Relaxed surfaces of Ir3Al2Co3 (P4/mmm)

Miller indices refer to the conventional cell with roughly a = 3.0 Å, c = 11.6 Å. A slab's termination, or an adsorbate's site, needn't be the most stable one. Unless it was free, the lattice is the bulk crystal's, which may come from another functional.

A (110) slab (10 Al, 15 Co and 15 Ir atoms, net moment 34.9 μB), relaxed in r2SCAN with the first 8 atoms held:
40
Lattice="4.1864 0 0 0 11.5721 0 0 0 22.6927" pbc="T T F"
Ir 0 0 11.346
Al 2.093 1.535 11.346
Ir 0 3.016 11.346
Co 2.093 4.583 11.346
Co 0 5.786 11.346
Co 2.093 6.989 11.346
Ir 0 8.557 11.346
Al 2.093 10.037 11.346
Al 2.093 1.518 7.028
Al 2.093 10.054 7.028
Ir 0 0 7.218
Co 2.093 4.431 7.177
Co 0 5.786 7.225
Co 2.093 7.141 7.177
Ir 0 2.99 7.278
Ir 0 8.582 7.278
Al 0 1.496 9.249
Co 0 4.575 9.248
Co 2.093 5.786 9.218
Co 0 6.997 9.248
Al 0 10.076 9.249
Ir 2.093 0 9.283
Ir 2.093 2.99 9.284
Ir 2.093 8.582 9.284
Ir 2.093 0 13.41
Al 0 1.496 13.443
Ir 2.093 2.99 13.409
Co 0 4.575 13.444
Co 0 6.997 13.444
Ir 2.093 8.582 13.409
Al 0 10.076 13.443
Co 2.093 5.786 13.475
Ir 0 2.99 15.414
Ir 0 8.582 15.414
Ir 0 0 15.475
Co 2.093 4.431 15.516
Co 0 5.786 15.468
Co 2.093 7.141 15.516
Al 2.093 1.518 15.665
Al 2.093 10.054 15.665

A (103) slab (20 Al, 30 Co and 30 Ir atoms, net moment 70.2 μB), relaxed in r2SCAN:
80
Lattice="2.9602 0 0 0 29.1739 0 0 0 26.0619" pbc="T T F"
Co 1.48 3.58 7.388
Co 0 1.667 7.64
Co 0 16.191 7.691
Al 0 12.06 7.938
Ir 1.48 14.185 7.967
Al 0 26.681 7.983
Ir 1.48 28.787 7.987
Ir 1.48 10.004 8.346
Al 0 7.914 8.4
Al 0 22.539 8.439
Ir 1.48 24.624 8.386
Ir 1.48 5.866 8.884
Ir 1.48 20.499 8.937
Co 0 18.374 8.994
Co 0 3.767 9.143
Co 1.48 16.528 9.527
Co 1.48 1.865 9.559
Co 0 0.009 9.994
Co 0 14.59 9.962
Ir 1.48 12.466 10.165
Ir 1.48 27.067 10.203
Al 0 10.351 10.34
Al 0 24.959 10.385
Ir 1.48 8.223 10.651
Ir 1.48 22.843 10.697
Al 0 6.131 10.898
Al 0 20.744 10.924
Ir 1.48 18.646 11.197
Ir 1.48 4.055 11.294
Co 0 16.513 11.448
Co 0 1.919 11.497
Co 1.48 0.066 11.923
Co 1.48 14.657 11.877
Co 0 12.794 12.237
Co 0 27.383 12.285
Ir 1.48 10.647 12.432
Ir 1.48 25.233 12.474
Al 0 8.572 12.711
Al 0 23.175 12.78
Ir 1.48 6.477 13.031
Ir 1.48 21.064 13.031
Al 0 18.953 13.282
Al 0 4.382 13.351
Ir 1.48 2.307 13.63
Ir 1.48 16.895 13.588
Co 0 0.16 13.825
Co 0 14.745 13.777
Co 1.48 12.888 14.139
Co 1.48 27.471 14.185
Co 0 11.035 14.565
Co 0 25.615 14.614
Ir 1.48 8.899 14.768
Ir 1.48 23.483 14.865
Al 0 21.384 15.138
Al 0 6.823 15.164
Ir 1.48 4.731 15.411
Ir 1.48 19.285 15.365
Al 0 2.603 15.722
Al 0 17.169 15.677
Ir 1.48 0.488 15.897
Ir 1.48 15.061 15.859
Co 0 12.945 16.068
Co 0 27.538 16.1
Co 1.48 11.09 16.502
Co 1.48 25.6 16.535
Co 0 9.188 16.918
Ir 1.48 21.629 17.125
Co 0 23.755 17.068
Ir 1.48 7.089 17.178
Al 0 19.589 17.623
Ir 1.48 2.95 17.716
Al 0 5.04 17.662
Ir 1.48 17.505 17.676
Al 0 0.894 18.124
Ir 1.48 13.341 18.074
Al 0 15.447 18.079
Ir 1.48 27.943 18.095
Co 0 11.288 18.422
Co 0 25.937 18.371
Co 1.48 9.374 18.674

A (104) slab (10 Al, 15 Co and 15 Ir atoms, net moment 34.8 μB), relaxed in r2SCAN:
40
Lattice="2.9602 0 0 0 16.5565 0 0 0 22.9442" pbc="T T F"
Al 0 9.099 7.142
Co 1.48 2.887 7.342
Co 0 4.868 7.269
Al 0 13.273 7.287
Co 0 0.895 7.437
Ir 1.48 6.995 7.357
Ir 1.48 11.178 7.38
Ir 1.48 15.375 7.531
Co 0 2.738 9.19
Al 0 7.011 9.347
Co 1.48 0.857 9.366
Ir 1.48 4.888 9.37
Ir 1.48 9.116 9.402
Al 0 11.265 9.415
Ir 1.48 13.368 9.523
Co 0 15.501 9.563
Co 0 0.657 11.296
Ir 1.48 2.817 11.405
Al 0 4.897 11.458
Ir 1.48 7.03 11.472
Al 0 9.163 11.487
Ir 1.48 11.242 11.539
Co 1.48 15.308 11.472
Co 0 13.403 11.648
Ir 1.48 0.692 13.421
Co 0 15.115 13.381
Al 0 2.795 13.529
Ir 1.48 4.943 13.542
Al 0 7.049 13.597
Ir 1.48 9.172 13.574
Co 1.48 13.203 13.578
Co 0 11.322 13.754
Ir 1.48 15.241 15.413
Co 0 13.164 15.507
Ir 1.48 2.882 15.564
Ir 1.48 7.064 15.587
Co 1.48 11.173 15.602
Al 0 0.786 15.657
Co 0 9.191 15.675
Al 0 4.96 15.802

A (102) slab (8 Al, 12 Co and 12 Ir atoms, net moment 28.2 μB), relaxed in r2SCAN with the first 12 atoms held:
32
Lattice="2.9602 0 0 0 12.9987 0 0 0 25.3535" pbc="T T F"
Co 1.48 3.129 11.057
Ir 1.48 9.628 11.057
Al 0 7.587 11.676
Co 0 1.383 11.827
Ir 1.48 5.595 12.319
Ir 1.48 12.313 12.431
Co 0 3.526 12.923
Al 0 10.321 13.074
Co 1.48 1.78 13.692
Ir 1.48 8.28 13.692
Al 0 6.239 14.311
Co 0 0.035 14.462
Ir 1.48 1.877 7.365
Al 0 12.891 7.732
Co 1.48 4.505 8.514
Ir 1.48 10.969 8.5
Al 0 8.92 8.918
Co 0 2.788 9.158
Ir 1.48 6.991 9.71
Ir 1.48 0.722 9.839
Co 0 4.951 10.263
Al 0 11.674 10.413
Ir 1.48 4.224 14.914
Ir 1.48 10.896 15.118
Co 0 2.2 15.552
Al 0 8.927 15.838
Ir 1.48 6.917 16.247
Co 1.48 0.415 16.337
Al 0 5.023 17.047
Co 0 11.739 17.01
Ir 1.48 2.972 17.438
Co 0 1.077 18.09
